Relaxed structures: I41/amd Sn(110) on Fd-3m ScNi2(111)

6 cells of Sn(110) on 4 of ScNi2(111), with [1-10] along [1-21]; the film is strained by +1.5% and +1.2% in the plane and −0.8% along its normal. The learned potential PET-MAD placed the film on the substrate, for up to three pairs of terminations. DFT then relaxed up to 6 Å on each side of the interface, with the rest of the substrate held and the rest of the film rigid, and the same atoms of each slab alone.

The interface (Ni48Sc24Sn36), relaxed in r2SCAN+rVV10:
108
Lattice="0 8.3745 0 -9.67 0 0 0 0 35.84" pbc="T T F"
Sc -7.251 4.183 6.773
Sc -2.416 4.183 6.773
Sc -9.668 8.37 6.773
Sc -4.833 8.37 6.773
Ni -9.667 2.789 7.263
Ni -4.832 2.789 7.263
Ni -7.25 6.976 7.263
Ni -2.415 6.976 7.263
Sc -7.248 1.393 7.838
Sc -2.413 1.393 7.838
Sc -9.666 5.581 7.838
Sc -4.831 5.581 7.838
Ni -4.835 1.389 9.209
Ni 0.001 1.389 9.209
Ni -8.46 3.489 9.209
Ni -6.048 3.49 9.209
Ni -3.625 3.489 9.209
Ni -1.213 3.49 9.209
Ni -7.252 5.576 9.209
Ni -2.417 5.576 9.209
Ni -8.466 7.678 9.209
Ni -6.042 7.676 9.209
Ni -3.631 7.678 9.209
Ni -1.207 7.676 9.209
Sc -7.253 1.396 10.752
Sc -2.418 1.396 10.752
Sc -4.835 5.583 10.752
Sc 0 5.583 10.752
Ni -4.836 0.001 11.189
Ni -0.001 0.001 11.189
Ni -7.253 4.188 11.189
Ni -2.418 4.188 11.189
Sc -4.835 2.792 11.69
Sc 0 2.792 11.69
Sc -7.253 6.979 11.69
Sc -2.418 6.979 11.69
Ni -8.457 0.693 13.145
Ni -2.424 2.786 13.142
Ni -3.626 4.877 13.138
Ni -9.668 6.97 13.139
Ni -4.837 6.982 13.144
Ni -6.041 0.685 13.157
Ni -3.635 0.689 13.152
Ni -1.216 0.692 13.153
Ni -7.244 2.792 13.152
Ni -8.451 4.881 13.168
Ni -6.04 4.873 13.152
Ni -1.205 4.881 13.16
Sc -9.652 2.777 14.644
Sc -4.856 2.695 14.689
Sc -7.177 6.955 14.67
Sc -2.497 6.977 14.669
Ni -7.248 1.384 15.098
Ni -2.453 1.398 15.096
Ni -9.658 5.601 15.108
Ni -4.824 5.573 15.072
Sc -0.002 8.316 15.59
Sc -2.437 4.152 15.651
Sc -7.228 4.162 15.793
Sc -4.852 8.369 16.091
Ni -8.528 2.031 17.017
Ni -1.208 2.069 17.005
Ni -0.04 4.137 16.956
Ni -4.761 4.167 16.952
Ni -6.022 6.225 17.017
Ni -3.575 6.209 17.03
Ni -2.303 8.346 16.96
Ni -7.388 8.352 16.97
Ni -6.12 2.131 17.104
Ni -3.612 2.075 17.141
Ni -8.427 6.21 17.124
Ni -1.183 6.248 17.085
Sn -0.067 8.282 18.499
Sn -2.083 4.111 18.561
Sn -7.935 3.926 18.733
Sn -6.504 7.564 19.141
Sn -3.494 7.864 19.065
Sn -4.977 3.088 19.235
Sn -1.184 6.02 20.726
Sn -9.259 1.814 20.784
Sn -2.634 1.786 20.82
Sn -4.501 5.626 20.912
Sn -7.779 5.709 21.149
Sn -6.298 1.365 21.221
Sn -0.241 3.876 22.931
Sn -3.35 3.749 23.026
Sn -4.918 7.872 23.044
Sn -8.424 8.044 22.988
Sn -1.839 8.007 22.953
Sn -6.602 3.756 23.06
Sn -7.589 1.732 25.037
Sn -4.366 1.732 25.037
Sn -1.143 1.732 25.037
Sn -9.201 5.92 25.037
Sn -5.978 5.92 25.037
Sn -2.754 5.92 25.037
Sn -8.39 3.827 27.144
Sn -5.167 3.827 27.144
Sn -1.944 3.827 27.144
Sn -6.779 8.015 27.144
Sn -3.555 8.015 27.144
Sn -0.332 8.015 27.144
Sn -9.187 1.727 29.105
Sn -5.963 1.727 29.105
Sn -2.74 1.727 29.105
Sn -7.575 5.914 29.105
Sn -4.351 5.914 29.105
Sn -1.128 5.914 29.105

The strained slab of I41/amd Sn(110) alone (Sn36), relaxed in r2SCAN+rVV10:
36
Lattice="0 8.3745 0 -9.67 0 0 0 0 24" pbc="T T F"
Sn -7.72 3.427 6.899
Sn -4.498 3.433 6.903
Sn -1.276 3.43 6.902
Sn -9.332 7.615 6.899
Sn -6.108 7.618 6.902
Sn -2.886 7.618 6.902
Sn -9.323 1.517 8.817
Sn -6.098 1.52 8.819
Sn -2.877 1.52 8.819
Sn -7.71 5.705 8.817
Sn -4.487 5.708 8.82
Sn -1.264 5.707 8.818
Sn -9.477 3.663 10.985
Sn -6.255 3.663 10.986
Sn -3.03 3.663 10.986
Sn -7.866 7.851 10.985
Sn -4.643 7.851 10.986
Sn -1.419 7.851 10.985
Sn -7.609 1.731 12.994
Sn -4.386 1.731 12.994
Sn -1.162 1.731 12.994
Sn -9.22 5.918 12.994
Sn -5.997 5.918 12.994
Sn -2.774 5.918 12.994
Sn -8.41 3.826 15.1
Sn -5.187 3.826 15.1
Sn -1.963 3.826 15.1
Sn -6.798 8.013 15.1
Sn -3.575 8.013 15.1
Sn -0.352 8.013 15.1
Sn -9.206 1.725 17.061
Sn -5.983 1.725 17.061
Sn -2.759 1.725 17.061
Sn -7.594 5.913 17.061
Sn -4.371 5.913 17.061
Sn -1.148 5.913 17.061

The interface (Ni48Sc24Sn36), relaxed in r2SCAN+rVV10:
108
Lattice="0 8.3745 0 -9.67 0 0 0 0 35.84" pbc="T T F"
Ni -7.254 0.017 6.891
Ni -2.419 0.017 6.891
Ni -8.446 2.081 6.892
Ni -6.062 2.082 6.892
Ni -3.611 2.081 6.892
Ni -1.227 2.082 6.892
Ni -4.837 4.204 6.891
Ni -0.002 4.204 6.891
Ni -8.479 6.269 6.892
Ni -6.029 6.269 6.892
Ni -3.644 6.269 6.892
Ni -1.194 6.269 6.892
Sc -7.254 4.185 8.015
Sc -2.419 4.185 8.015
Sc -4.836 8.372 8.015
Sc -0.001 8.372 8.015
Ni -4.836 2.79 8.766
Ni -0.001 2.79 8.766
Ni -7.253 6.978 8.766
Ni -2.418 6.978 8.766
Sc -7.253 1.394 9.19
Sc -2.418 1.394 9.19
Sc -4.835 5.581 9.19
Sc -0.001 5.581 9.19
Ni -9.668 1.39 10.695
Ni -4.833 1.39 10.695
Ni -8.456 3.492 10.693
Ni -6.047 3.491 10.696
Ni -3.621 3.492 10.693
Ni -1.212 3.491 10.696
Ni -7.251 5.577 10.695
Ni -2.416 5.577 10.695
Ni -8.464 7.679 10.696
Ni -6.038 7.679 10.693
Ni -3.629 7.679 10.696
Ni -1.203 7.679 10.693
Sc -7.258 1.402 12.171
Sc -2.407 1.381 12.158
Sc -4.821 5.582 12.169
Sc -0.015 5.574 12.159
Ni -9.654 0.001 12.66
Ni -7.245 4.177 12.658
Ni -2.441 4.192 12.662
Ni -4.843 8.371 12.656
Sc -4.823 2.786 13.04
Sc -7.257 6.973 13.006
Sc -0.009 2.796 13.096
Sc -2.414 6.982 13.119
Ni -6.036 0.722 14.636
Ni -3.613 0.689 14.618
Ni -1.205 0.672 14.63
Ni -2.419 2.781 14.628
Ni -8.478 4.866 14.609
Ni -6.048 4.898 14.629
Ni -1.216 4.864 14.628
Ni -9.667 6.969 14.628
Ni -4.804 6.977 14.635
Ni -8.452 0.698 14.665
Ni -7.276 2.789 14.653
Ni -3.631 4.892 14.693
Sc -7.178 7 15.798
Sc -4.914 2.856 15.865
Sc -0.003 2.694 15.994
Sc -2.387 6.925 16.041
Ni -2.407 1.359 16.563
Ni -0.009 5.53 16.559
Ni -7.213 1.401 16.744
Ni -4.908 5.629 16.738
Sc -4.767 0.076 17.023
Sc -2.442 4.089 17.066
Sc -7.375 4.281 17.08
Sc -9.528 8.247 17.118
Sn -5.364 2.504 18.712
Sn -6.836 6.787 18.657
Sn -1.912 1.601 18.919
Sn -8.488 2.104 18.913
Sn -0.582 5.85 18.917
Sn -3.643 6.232 18.888
Sn -7.632 4.409 20.569
Sn -9.388 8.22 20.648
Sn -6.016 0.253 20.763
Sn -1.513 3.9 20.864
Sn -4.539 4.271 20.952
Sn -3.025 8.231 21.007
Sn -0.381 2.017 22.901
Sn -6.969 2.197 22.873
Sn -1.994 6.211 22.937
Sn -8.5 6.275 22.92
Sn -5.359 6.376 22.936
Sn -3.716 2.107 22.977
Sn -7.751 0.018 24.936
Sn -4.528 0.018 24.936
Sn -1.305 0.018 24.936
Sn -9.363 4.205 24.936
Sn -6.139 4.205 24.936
Sn -2.916 4.205 24.936
Sn -8.552 2.113 27.043
Sn -5.329 2.113 27.043
Sn -2.106 2.113 27.043
Sn -6.941 6.3 27.043
Sn -3.717 6.3 27.043
Sn -0.494 6.3 27.043
Sn -9.348 0.012 29.003
Sn -6.125 0.012 29.003
Sn -2.902 0.012 29.003
Sn -7.737 4.2 29.003
Sn -4.513 4.2 29.003
Sn -1.29 4.2 29.003

The interface (Ni48Sc24Sn36), relaxed in r2SCAN+rVV10:
108
Lattice="0 8.3745 0 -9.67 0 0 0 0 35.84" pbc="T T F"
Ni -9.666 2.793 6.748
Ni -4.831 2.793 6.748
Ni -7.249 6.981 6.748
Ni -2.414 6.981 6.748
Sc -7.248 1.39 7.123
Sc -2.413 1.39 7.123
Sc -9.665 5.577 7.123
Sc -4.83 5.577 7.123
Ni -4.837 1.394 8.629
Ni -0.002 1.394 8.629
Ni -8.459 3.484 8.629
Ni -6.043 3.492 8.627
Ni -3.624 3.484 8.629
Ni -1.208 3.492 8.627
Ni -7.254 5.582 8.629
Ni -2.419 5.582 8.629
Ni -8.46 7.679 8.627
Ni -6.042 7.671 8.629
Ni -3.625 7.679 8.627
Ni -1.207 7.671 8.629
Sc -7.252 1.391 10.076
Sc -2.417 1.391 10.076
Sc -4.834 5.579 10.076
Sc 0.001 5.579 10.076
Ni -7.252 4.186 10.571
Ni -2.417 4.186 10.571
Ni -4.835 8.373 10.571
Ni 0 8.373 10.571
Sc -4.835 2.788 11.032
Sc 0 2.788 11.032
Sc -7.252 6.975 11.032
Sc -2.417 6.975 11.032
Ni -8.457 0.699 12.502
Ni -6.043 0.695 12.51
Ni -3.623 0.697 12.53
Ni -1.213 0.7 12.522
Ni -7.249 2.788 12.509
Ni -2.416 2.789 12.518
Ni -8.459 4.88 12.526
Ni -6.037 4.881 12.525
Ni -3.627 4.882 12.523
Ni -1.205 4.88 12.528
Ni -9.668 6.966 12.528
Ni -4.832 6.972 12.531
Sc -9.66 2.801 14.028
Sc -4.83 2.773 14.018
Sc -7.237 6.957 14.006
Sc -2.418 6.971 14.005
Ni -7.255 1.393 14.452
Ni -2.414 1.422 14.497
Ni -9.667 5.555 14.514
Ni -4.824 5.561 14.508
Sc -9.649 0.002 14.857
Sc -7.224 4.174 14.926
Sc -2.424 4.178 14.924
Sc -4.837 8.369 14.93
Ni -7.238 0.015 16.377
Ni -8.435 2.076 16.407
Ni -6.054 2.073 16.393
Ni -8.448 6.279 16.423
Ni -6.022 6.29 16.442
Ni -3.579 6.273 16.436
Ni -1.213 6.264 16.445
Ni -2.405 8.357 16.392
Ni -3.617 2.091 16.471
Ni -1.186 2.097 16.451
Ni -9.645 4.183 16.529
Ni -4.825 4.176 16.493
Sc -0.129 8.286 17.715
Sc -2.343 4.179 17.841
Sc -7.285 4.304 17.83
Sc -4.643 8.304 17.847
Sn -7.231 7.195 18.665
Sn -2.384 1.447 18.835
Sn -9.239 2.479 18.834
Sn -5.171 2.599 18.757
Sn -4.635 5.626 18.807
Sn -0.16 5.685 18.933
Sn -0.039 8.254 20.906
Sn -1.72 3.934 20.984
Sn -7.97 4.178 21.028
Sn -3.376 8.074 21.011
Sn -6.353 0.054 21.143
Sn -4.845 4.083 21.376
Sn -0.807 1.951 23.02
Sn -2.434 6.115 23.038
Sn -9.012 6.189 23.024
Sn -3.941 1.841 23.089
Sn -7.385 2.036 23.066
Sn -5.847 6.264 23.128
Sn -6.492 4.058 25.095
Sn -3.268 4.058 25.095
Sn -0.045 4.058 25.095
Sn -8.103 8.245 25.095
Sn -4.88 8.245 25.095
Sn -1.657 8.245 25.095
Sn -8.904 1.965 27.202
Sn -5.681 1.965 27.202
Sn -2.458 1.965 27.202
Sn -7.293 6.152 27.202
Sn -4.069 6.152 27.202
Sn -0.846 6.152 27.202
Sn -8.089 4.052 29.163
Sn -4.865 4.052 29.163
Sn -1.642 4.052 29.163
Sn -6.477 8.239 29.163
Sn -3.254 8.239 29.163
Sn -0.03 8.239 29.163
